Relaxed structures: Fm-3m LaTe(100) on F-43m GaAs(100)

8 cells of LaTe(100) on 10 of GaAs(100), with [010] along [02-1]; the film is strained by −2.3% and −2.3% in the plane and +0.7% along its normal. The learned potential PET-MAD placed the film on the substrate, for up to three pairs of terminations. DFT then relaxed up to 6 Å on each side of the interface, with the rest of the substrate held and the rest of the film rigid, and the same atoms of each slab alone.

The interface (80 As, 80 Ga, 32 La and 32 Te atoms), relaxed in r2SCAN+rVV10:
224
Lattice="-3.9949 11.9848 0 -11.9848 -3.9949 0 0 0 48" pbc="T T F"
Ga -7.989 -0.001 7.238
Ga 0.001 -0.001 7.238
Ga -11.984 3.994 7.238
Ga -3.994 3.994 7.238
Ga -7.989 7.989 7.238
As -7.993 -2.287 7.332
As -11.991 -1.709 7.332
As -11.988 1.708 7.332
As -3.998 1.708 7.332
As -7.996 2.286 7.332
As -7.993 5.702 7.332
As -11.991 6.281 7.332
As -4.001 6.281 7.332
As -3.998 9.698 7.332
As -7.996 10.276 7.332
Ga -9.991 -2 8.84
Ga -5.997 -1.999 8.839
Ga -9.992 1.996 8.839
Ga -5.996 1.995 8.84
Ga -2.002 1.996 8.839
Ga -13.987 5.991 8.839
Ga -9.991 5.99 8.84
Ga -5.997 5.991 8.839
Ga -2.001 5.99 8.84
Ga -5.996 9.985 8.84
As -9.986 -0.004 10.286
As -5.995 -0.003 10.287
As -1.996 -0.004 10.286
As -13.981 3.991 10.286
As -9.99 3.992 10.287
As -5.991 3.991 10.286
As -2 3.992 10.287
As -13.985 7.987 10.287
As -9.986 7.986 10.286
As -5.995 7.987 10.287
Ga -11.985 0 11.695
Ga -7.99 0 11.695
Ga -3.995 0 11.695
Ga 0 0 11.695
Ga -11.985 3.995 11.695
Ga -7.99 3.995 11.695
Ga -3.995 3.995 11.695
Ga -11.985 7.99 11.695
Ga -7.99 7.99 11.695
Ga -3.995 7.99 11.695
As -11.985 -1.998 13.107
As -7.99 -1.997 13.107
As -11.985 1.998 13.107
As -7.99 1.998 13.107
As -3.995 1.998 13.107
As -11.985 5.992 13.107
As -7.99 5.992 13.107
As -3.995 5.992 13.107
As -7.99 9.987 13.107
As -3.995 9.987 13.107
Ga -9.987 -1.997 14.52
Ga -5.992 -1.998 14.52
Ga -9.987 1.998 14.52
Ga -5.992 1.998 14.52
Ga -1.998 1.998 14.52
Ga -13.982 5.992 14.52
Ga -9.987 5.992 14.52
Ga -5.992 5.992 14.52
Ga -1.998 5.992 14.52
Ga -5.992 9.987 14.52
As -9.987 0 15.932
As -5.992 0 15.932
As -1.997 0 15.932
As -13.982 3.995 15.932
As -9.987 3.995 15.932
As -5.992 3.995 15.932
As -1.997 3.995 15.932
As -13.982 7.99 15.932
As -9.987 7.99 15.932
As -5.992 7.99 15.932
Ga -11.985 0 17.345
Ga -7.99 0 17.345
Ga -3.995 0 17.345
Ga 0 0 17.345
Ga -11.985 3.995 17.345
Ga -7.99 3.995 17.345
Ga -3.995 3.995 17.345
Ga -11.985 7.99 17.345
Ga -7.99 7.99 17.345
Ga -3.995 7.99 17.345
As -11.985 -1.998 18.757
As -7.99 -1.997 18.757
As -11.985 1.998 18.757
As -7.99 1.998 18.757
As -3.995 1.998 18.757
As -11.985 5.992 18.757
As -7.99 5.992 18.757
As -3.995 5.992 18.757
As -7.99 9.987 18.757
As -3.995 9.987 18.757
Ga -9.987 -1.997 20.169
Ga -5.992 -1.998 20.169
Ga -9.987 1.998 20.169
Ga -5.992 1.998 20.169
Ga -1.998 1.998 20.169
Ga -13.982 5.992 20.169
Ga -9.987 5.992 20.169
Ga -5.992 5.992 20.169
Ga -1.998 5.992 20.169
Ga -5.992 9.987 20.169
As -9.987 0 21.582
As -5.992 0 21.582
As -1.997 0 21.582
As -13.982 3.995 21.582
As -9.987 3.995 21.582
As -5.992 3.995 21.582
As -1.997 3.995 21.582
As -13.982 7.99 21.582
As -9.987 7.99 21.582
As -5.992 7.99 21.582
Ga -11.971 -0.008 22.919
Ga -7.988 0.012 23.02
Ga -4.002 -0.034 23.024
Ga -11.98 4.005 22.993
Ga -7.993 4.02 23.033
Ga -4.007 4.001 22.968
Ga -11.971 8.033 22.983
Ga -8.008 7.988 23.032
Ga -3.997 7.981 22.963
Ga -4.002 11.976 22.991
As -11.994 -1.954 24.33
As -11.959 1.948 24.319
As -7.986 -1.994 24.445
As -7.971 2.015 24.439
As -4.03 2.019 24.367
As -11.997 6.039 24.377
As -4.031 5.994 24.364
As -3.986 9.951 24.369
As -8.01 6.012 24.508
As -8.072 9.956 24.497
Ga -2.017 2.127 25.704
Ga -1.988 5.933 25.661
Ga -10.043 -2.066 25.777
Ga -10.021 1.948 25.792
Ga -13.977 6.03 25.804
Ga -5.985 9.926 25.764
Ga -5.951 2.047 25.876
Ga -10.098 6.043 25.899
Ga -5.938 5.981 25.912
Ga -6.074 -1.99 26.019
As -1.798 0.073 26.951
As -13.536 3.896 26.979
As -2.24 4.086 27.212
As -9.817 -0.089 27.261
As -10.185 3.879 27.322
As -14.427 7.986 27.273
As -6.084 0.12 27.406
As -5.894 3.995 27.424
As -5.859 8.018 27.4
As -10.03 7.955 27.505
Ga -8.156 5.201 27.745
Ga -12.061 -0.411 28.186
Ga -3.791 -0.191 28.218
Ga -3.502 8.419 28.166
Ga -12.31 8.589 28.237
La -8.136 1.954 28.813
La -4.97 10.624 29.32
La -12.299 4.206 29.631
La -6.399 6.254 29.849
La -10.336 -1.921 30.081
La -2.405 4.111 30.208
La -10.465 8.257 30.583
Te -11.312 1.303 30.681
Te -9.36 5.164 30.822
Te -13.502 6.973 30.844
Te -3.354 7.138 30.771
Te -5.538 3.207 30.904
Te -7.573 -0.636 30.957
La -4.556 0.194 31.029
Te -1.414 1.246 31.019
Te -7.394 9.139 30.967
Te -10.442 -1.806 33.949
Te -2.437 4.217 33.933
La -11.413 1.205 34.01
Te -12.418 4.186 34.041
Te -6.428 6.203 34.012
La -3.437 7.211 34.04
Te -10.444 8.175 33.991
La -7.452 -0.801 34.124
La -1.46 1.21 34.15
Te -8.43 2.198 34.102
La -5.439 3.21 34.109
La -9.416 5.179 34.055
La -13.446 7.171 34.065
La -7.449 9.194 34.123
Te -4.456 10.192 34.083
Te -4.448 0.206 34.211
Te -7.43 -0.801 37.258
Te -11.425 1.197 37.258
Te -1.438 1.197 37.258
Te -5.433 3.194 37.258
Te -9.428 5.192 37.258
Te -13.423 7.189 37.258
Te -3.435 7.189 37.258
Te -7.43 9.187 37.258
La -10.429 -1.8 37.456
La -4.436 0.198 37.456
La -8.431 2.195 37.456
La -12.426 4.193 37.456
La -2.439 4.193 37.456
La -6.434 6.19 37.456
La -10.429 8.188 37.456
La -4.436 10.185 37.456
La -7.432 -0.798 40.355
La -11.427 1.199 40.355
La -1.44 1.199 40.355
La -5.435 3.197 40.355
La -9.43 5.194 40.355
La -13.425 7.192 40.355
La -3.437 7.192 40.355
La -7.432 9.189 40.355
Te -10.428 -1.798 40.819
Te -4.435 0.2 40.819
Te -8.43 2.197 40.819
Te -12.425 4.195 40.819
Te -2.438 4.195 40.819
Te -6.433 6.192 40.819
Te -10.428 8.19 40.819
Te -4.435 10.187 40.819

The strained slab of Fm-3m LaTe(100) alone (32 La and 32 Te atoms), relaxed in r2SCAN+rVV10:
64
Lattice="-3.9949 11.9848 0 -11.9848 -3.9949 0 0 0 24" pbc="T T F"
Te -7.47 -0.795 6.787
Te -11.464 1.203 6.787
Te -1.477 1.203 6.786
Te -5.472 3.2 6.785
Te -9.467 5.198 6.786
Te -13.462 7.195 6.785
Te -3.475 7.195 6.786
Te -7.469 9.193 6.788
La -10.466 -1.794 7.338
La -4.473 0.204 7.338
La -8.468 2.201 7.338
La -12.464 4.199 7.338
La -2.476 4.199 7.338
La -6.471 6.196 7.338
La -10.466 8.194 7.338
La -4.473 10.191 7.338
La -7.469 -0.795 10.114
La -11.464 1.203 10.115
La -1.476 1.203 10.114
La -5.472 3.2 10.113
La -9.466 5.198 10.114
La -13.462 7.195 10.112
La -3.474 7.195 10.113
La -7.469 9.193 10.116
Te -10.465 -1.794 10.506
Te -4.473 0.204 10.506
Te -8.468 2.202 10.506
Te -12.462 4.199 10.506
Te -2.476 4.199 10.506
Te -6.47 6.197 10.506
Te -10.466 8.194 10.506
Te -4.473 10.191 10.506
Te -7.468 -0.795 13.536
Te -11.463 1.202 13.536
Te -1.476 1.202 13.536
Te -5.471 3.2 13.536
Te -9.466 5.197 13.536
Te -13.46 7.195 13.536
Te -3.473 7.195 13.536
Te -7.468 9.192 13.536
La -10.466 -1.794 13.734
La -4.474 0.204 13.734
La -8.469 2.201 13.734
La -12.464 4.198 13.734
La -2.477 4.199 13.734
La -6.471 6.196 13.734
La -10.466 8.194 13.734
La -4.474 10.191 13.734
La -7.47 -0.792 16.634
La -11.465 1.205 16.634
La -1.477 1.205 16.634
La -5.473 3.203 16.634
La -9.467 5.2 16.634
La -13.462 7.197 16.634
La -3.475 7.197 16.634
La -7.47 9.195 16.634
Te -10.465 -1.792 17.098
Te -4.473 0.206 17.098
Te -8.468 2.203 17.098
Te -12.463 4.201 17.098
Te -2.476 4.2 17.098
Te -6.47 6.198 17.098
Te -10.465 8.195 17.098
Te -4.473 10.193 17.098

The interface (80 As, 80 Ga, 32 La and 32 Te atoms), relaxed in r2SCAN+rVV10:
224
Lattice="-3.9949 11.9848 0 -11.9848 -3.9949 0 0 0 50.4" pbc="T T F"
As -7.987 -2.018 7.374
As -11.982 1.977 7.374
As -3.993 1.977 7.374
As -7.987 5.972 7.374
As -3.993 9.967 7.374
Ga -9.488 -2.001 9.159
Ga -6.496 -2.001 9.166
Ga -13.483 1.994 9.159
Ga -10.49 1.994 9.166
Ga -5.493 1.994 9.159
Ga -2.501 1.994 9.166
Ga -14.485 5.989 9.166
Ga -9.488 5.989 9.159
Ga -6.496 5.989 9.166
Ga -5.493 9.984 9.159
As -9.986 -0.004 10.487
As -5.993 -0.001 10.486
As -1.997 -0.004 10.487
As -13.981 3.991 10.487
As -9.988 3.994 10.486
As -5.991 3.991 10.487
As -1.999 3.994 10.486
As -13.983 7.989 10.486
As -9.986 7.986 10.487
As -5.993 7.989 10.486
Ga -11.985 -3.973 11.919
Ga -11.986 -0.021 11.918
Ga -7.99 0.022 11.919
Ga -3.996 -0.021 11.918
Ga -11.985 4.017 11.919
Ga -7.991 3.974 11.918
Ga -3.995 4.017 11.919
Ga -11.986 7.969 11.918
Ga -7.99 8.012 11.919
Ga -3.996 7.969 11.918
As -11.985 -1.998 13.334
As -7.99 -1.997 13.334
As -11.985 1.998 13.334
As -7.99 1.998 13.334
As -3.995 1.998 13.334
As -11.985 5.992 13.334
As -7.99 5.992 13.334
As -3.995 5.992 13.334
As -7.99 9.987 13.334
As -3.995 9.987 13.334
Ga -9.987 -1.997 14.746
Ga -5.992 -1.998 14.746
Ga -9.987 1.998 14.746
Ga -5.992 1.998 14.746
Ga -1.998 1.998 14.746
Ga -13.982 5.992 14.746
Ga -9.987 5.992 14.746
Ga -5.992 5.992 14.746
Ga -1.998 5.992 14.746
Ga -5.992 9.987 14.746
As -9.987 0 16.159
As -5.992 0 16.159
As -1.997 0 16.159
As -13.982 3.995 16.159
As -9.987 3.995 16.159
As -5.992 3.995 16.159
As -1.997 3.995 16.159
As -13.982 7.99 16.159
As -9.987 7.99 16.159
As -5.992 7.99 16.159
Ga -11.985 0 17.571
Ga -7.99 0 17.571
Ga -3.995 0 17.571
Ga 0 0 17.571
Ga -11.985 3.995 17.571
Ga -7.99 3.995 17.571
Ga -3.995 3.995 17.571
Ga -11.985 7.99 17.571
Ga -7.99 7.99 17.571
Ga -3.995 7.99 17.571
As -11.985 -1.998 18.983
As -7.99 -1.997 18.983
As -11.985 1.998 18.983
As -7.99 1.998 18.983
As -3.995 1.998 18.983
As -11.985 5.992 18.983
As -7.99 5.992 18.983
As -3.995 5.992 18.983
As -7.99 9.987 18.983
As -3.995 9.987 18.983
Ga -9.987 -1.997 20.396
Ga -5.992 -1.998 20.396
Ga -9.987 1.998 20.396
Ga -5.992 1.998 20.396
Ga -1.998 1.998 20.396
Ga -13.982 5.992 20.396
Ga -9.987 5.992 20.396
Ga -5.992 5.992 20.396
Ga -1.998 5.992 20.396
Ga -5.992 9.987 20.396
As -9.987 0 21.808
As -5.992 0 21.808
As -1.997 0 21.808
As -13.982 3.995 21.808
As -9.987 3.995 21.808
As -5.992 3.995 21.808
As -1.997 3.995 21.808
As -13.982 7.99 21.808
As -9.987 7.99 21.808
As -5.992 7.99 21.808
Ga -11.985 0 23.221
Ga -7.99 0 23.221
Ga -3.995 0 23.221
Ga 0 0 23.221
Ga -11.985 3.995 23.221
Ga -7.99 3.995 23.221
Ga -3.995 3.995 23.221
Ga -11.985 7.99 23.221
Ga -7.99 7.99 23.221
Ga -3.995 7.99 23.221
As -11.953 -2.01 24.644
As -11.939 2.003 24.594
As -7.94 1.993 24.615
As -4.044 1.975 24.649
As -12.047 6.011 24.611
As -7.979 6.013 24.617
As -4.018 5.983 24.571
As -4.019 9.987 24.647
As -7.978 -1.999 24.663
As -8.018 9.982 24.718
Ga -13.981 2.02 25.89
Ga -2.01 1.844 25.982
Ga -9.931 2.017 25.988
Ga -5.962 5.978 26.034
Ga -10.033 6.106 25.952
Ga -9.961 -2.01 26.112
Ga -6.019 1.933 26.144
Ga -14.016 6.023 26.091
Ga -5.984 9.915 26.135
Ga -6.044 -1.98 26.202
As -2.077 3.962 27.196
As -9.862 4.096 27.268
As -14.085 3.909 27.396
As -9.901 0.091 27.469
As -6.133 4.004 27.512
As -5.79 7.87 27.545
As -1.919 -0.044 27.58
As -10.034 7.942 27.596
As -14.053 8.001 27.569
As -6.249 0.044 27.716
Ga -12.045 -0.258 28.444
Ga -11.947 4.298 28.362
Ga -4.076 -0.592 28.519
Ga -4.02 4.27 28.594
Ga -7.842 7.453 28.76
Ga -8.12 4.624 28.98
Ga -12.121 8.077 29.117
Ga -3.827 8.025 29.268
Ga -3.949 11.714 29.288
Ga -8.384 0.163 29.51
As -12.147 -1.791 30.188
As -12.202 5.672 30.244
As -7.799 9.676 30.179
As -8.914 2.686 30.294
As -3.304 5.519 30.411
La -9.848 7.706 31.226
La -9.527 -2.201 31.67
La -15.127 5.753 31.828
La -11.133 3.787 32.232
La -1.486 3.723 32.252
La -3.392 -0.634 32.534
La -7.511 1.671 32.607
La -5.159 5.651 32.714
Te -6.51 -1.445 32.987
Te -4.4 2.477 32.97
Te -0.378 0.549 33.117
Te -10.486 0.608 33.093
Te -8.311 5.01 33.081
Te -6.058 8.591 33.102
Te -14.116 2.909 33.206
Te -12.403 7 33.212
Te -3.384 -0.388 36.086
Te -7.386 1.66 36.104
Te -1.39 3.642 36.124
La -6.398 -1.353 36.244
Te -11.315 3.696 36.167
Te -5.303 5.629 36.154
Te -9.395 -2.315 36.302
La -0.386 0.642 36.285
La -10.389 0.67 36.296
La -4.372 2.606 36.267
La -8.329 4.69 36.266
La -12.342 6.692 36.311
La -2.314 6.668 36.326
Te -9.337 7.671 36.297
La -6.324 8.624 36.277
Te -3.34 9.652 36.293
Te -6.354 -1.33 39.444
Te -10.349 0.667 39.444
Te -0.362 0.667 39.444
Te -4.357 2.665 39.444
Te -8.351 4.662 39.444
Te -12.347 6.66 39.444
Te -2.359 6.66 39.444
Te -6.354 8.657 39.444
La -9.352 -2.329 39.641
La -3.36 -0.332 39.641
La -7.355 1.666 39.641
La -11.35 3.663 39.641
La -1.363 3.663 39.641
La -5.357 5.661 39.641
La -9.352 7.658 39.641
La -3.36 9.656 39.641
La -6.356 -1.328 42.541
La -10.351 0.67 42.541
La -0.363 0.67 42.541
La -4.358 2.667 42.541
La -8.353 4.665 42.541
La -12.348 6.662 42.541
La -2.361 6.662 42.541
La -6.356 8.66 42.541
Te -9.351 -2.327 43.005
Te -3.359 -0.33 43.005
Te -7.354 1.668 43.005
Te -11.349 3.665 43.005
Te -1.361 3.665 43.005
Te -5.356 5.663 43.005
Te -9.351 7.66 43.005
Te -3.359 9.658 43.005
